Relaxed structures: Ca3InO

The amount of Na in Ca3InO was varied, by putting it in place of one Ca atom in cells of 40, 20 and 10 atoms. In each cell the atoms and the lattice relaxed.

Ca3InO (Pm-3m), relaxed in rev-vdW-DF2 (VASP):
{"group": "Pm-3m", "cell": {"a": 4.84}, "sites": [["Ca", "3c", 0, 0.5, 0.5], ["In", "1a", 0, 0, 0], ["O", "1b", 0.5, 0.5, 0.5]]}

Ca3InO (Pm-3m), relaxed in HSE06 (our DFT code):
{"group": "Pm-3m", "cell": {"a": 4.884}, "sites": [["Ca", "3c", 0, 0.5, 0.5], ["In", "1a", 0, 0, 0], ["O", "1b", 0.5, 0.5, 0.5]]}

Na substituting for Ca in Ca3InO (Pm-3m), 4.17% Na, relaxed in r2SCAN (our DFT code) (doubtful: the k-mesh, or the interpolation on it, may be too coarse):
{"group": "P4/mmm", "cell": {"a": 9.703, "c": 9.758}, "sites": [["Ca", "1b", 0, 0, 0.5], ["Ca", "1c", 0.5, 0.5, 0], ["Ca", "1d", 0.5, 0.5, 0.5], ["Ca", "2e", 0, 0.5, 0.5], ["Ca", "2f", 0, 0.5, 0], ["Ca", "8s", 0, 0.2462, 0.2465], ["Ca", "8t", 0.2487, 0.5, 0.2508], ["In", "4j", 0.2516, 0.2516, 0], ["In", "4k", 0.2503, 0.2503, 0.5], ["Na", "1a", 0, 0, 0], ["O", "2g", 0, 0, 0.2615], ["O", "2h", 0.5, 0.5, 0.2494], ["O", "4i", 0, 0.5, 0.2497]]}

Na substituting for Ca in Ca3InO (Pm-3m), 4.17% Na, relaxed in PBEsol (our DFT code) (doubtful: the k-mesh, or the interpolation on it, may be too coarse):
{"group": "P4/mmm", "cell": {"a": 9.62, "c": 9.675}, "sites": [["Ca", "1b", 0, 0, 0.5], ["Ca", "1c", 0.5, 0.5, 0], ["Ca", "1d", 0.5, 0.5, 0.5], ["Ca", "2e", 0, 0.5, 0.5], ["Ca", "2f", 0, 0.5, 0], ["Ca", "8s", 0, 0.2463, 0.2465], ["Ca", "8t", 0.2488, 0.5, 0.2508], ["In", "4j", 0.2518, 0.2518, 0], ["In", "4k", 0.2503, 0.2503, 0.5], ["Na", "1a", 0, 0, 0], ["O", "2g", 0, 0, 0.262], ["O", "2h", 0.5, 0.5, 0.2495], ["O", "4i", 0, 0.5, 0.2497]]}

Na substituting for Ca in Ca3InO (Pm-3m), 4.17% Na, relaxed in HSE06 (our DFT code) (doubtful: the k-mesh, or the interpolation on it, may be too coarse):
{"group": "P4/mmm", "cell": {"a": 9.741, "c": 9.801}, "sites": [["Ca", "1b", 0, 0, 0.5], ["Ca", "1c", 0.5, 0.5, 0], ["Ca", "1d", 0.5, 0.5, 0.5], ["Ca", "2e", 0, 0.5, 0.5], ["Ca", "2f", 0, 0.5, 0], ["Ca", "8s", 0, 0.2461, 0.2472], ["Ca", "8t", 0.2484, 0.5, 0.2508], ["In", "4j", 0.2511, 0.2511, 0], ["In", "4k", 0.2504, 0.2504, 0.5], ["Na", "1a", 0, 0, 0], ["O", "2g", 0, 0, 0.2628], ["O", "2h", 0.5, 0.5, 0.2487], ["O", "4i", 0, 0.5, 0.2499]]}

Na substituting for Ca in Ca3InO (Pm-3m), 8.33% Na, relaxed in r2SCAN (our DFT code) (doubtful: the k-mesh, or the interpolation on it, may be too coarse):
{"group": "I4/mmm", "cell": {"a": 9.53, "c": 10.104}, "sites": [["Ca", "2a", 0, 0, 0], ["Ca", "4c", 0, 0.5, 0], ["Ca", "16n", 0, 0.2481, 0.2523], ["In", "8h", 0.2497, 0.2497, 0.5], ["Na", "2b", 0, 0, 0.5], ["O", "4d", 0, 0.5, 0.25], ["O", "4e", 0, 0, 0.2318]]}

Na substituting for Ca in Ca3InO (Pm-3m), 8.33% Na, relaxed in PBEsol (our DFT code) (doubtful: the k-mesh, or the interpolation on it, may be too coarse):
{"group": "I4/mmm", "cell": {"a": 9.454, "c": 10.009}, "sites": [["Ca", "2a", 0, 0, 0], ["Ca", "4c", 0, 0.5, 0], ["Ca", "16n", 0, 0.2481, 0.2525], ["In", "8h", 0.2498, 0.2498, 0], ["Na", "2b", 0, 0, 0.5], ["O", "4d", 0, 0.5, 0.25], ["O", "4e", 0, 0, 0.2317]]}

Na substituting for Ca in Ca3InO (Pm-3m), 8.33% Na, relaxed in HSE06 (our DFT code) (doubtful: the k-mesh, or the interpolation on it, may be too coarse):
{"group": "I4/mmm", "cell": {"a": 9.514, "c": 10.28}, "sites": [["Ca", "2a", 0, 0, 0], ["Ca", "4c", 0, 0.5, 0], ["Ca", "16n", 0, 0.2482, 0.2511], ["In", "8h", 0.2484, 0.2484, 0.5], ["Na", "2b", 0, 0, 0.5], ["O", "4d", 0, 0.5, 0.25], ["O", "4e", 0, 0, 0.228]]}

Na substituting for Ca in Ca3InO (Pm-3m), 16.7% Na, relaxed in r2SCAN (our DFT code) (doubtful):
{"group": "I4/mmm", "cell": {"a": 6.737, "c": 10.097}, "sites": [["Ca", "2a", 0, 0, 0], ["Ca", "8f", 0.25, 0.25, 0.25], ["In", "4c", 0, 0.5, 0], ["Na", "2b", 0, 0, 0.5], ["O", "4e", 0, 0, 0.2337]]}

Na substituting for Ca in Ca3InO (Pm-3m), 16.7% Na, relaxed in PBEsol (our DFT code) (doubtful: the k-mesh, or the interpolation on it, may be too coarse):
{"group": "I4/mmm", "cell": {"a": 6.674, "c": 10.055}, "sites": [["Ca", "2a", 0, 0, 0], ["Ca", "8f", 0.25, 0.25, 0.25], ["In", "4c", 0, 0.5, 0], ["Na", "2b", 0, 0, 0.5], ["O", "4e", 0, 0, 0.2325]]}

Na substituting for Ca in Ca3InO (Pm-3m), 16.7% Na, relaxed in rev-vdW-DF2 (VASP) (doubtful: the k-mesh, or the interpolation on it, may be too coarse):
{"group": "I4/mmm", "cell": {"a": 6.714, "c": 10.042}, "sites": [["Ca", "2a", 0, 0, 0], ["Ca", "8f", 0.25, 0.25, 0.25], ["In", "4c", 0, 0.5, 0], ["Na", "2b", 0, 0, 0.5], ["O", "4e", 0, 0, 0.2339]]}

Na substituting for Ca in Ca3InO (Pm-3m), 16.7% Na, relaxed in HSE06 (our DFT code) (doubtful: the k-mesh, or the interpolation on it, may be too coarse):
{"group": "I4/mmm", "cell": {"a": 6.683, "c": 10.446}, "sites": [["Ca", "2a", 0, 0, 0], ["Ca", "8f", 0.25, 0.25, 0.25], ["In", "4c", 0, 0.5, 0], ["Na", "2b", 0, 0, 0.5], ["O", "4e", 0, 0, 0.2289]]}
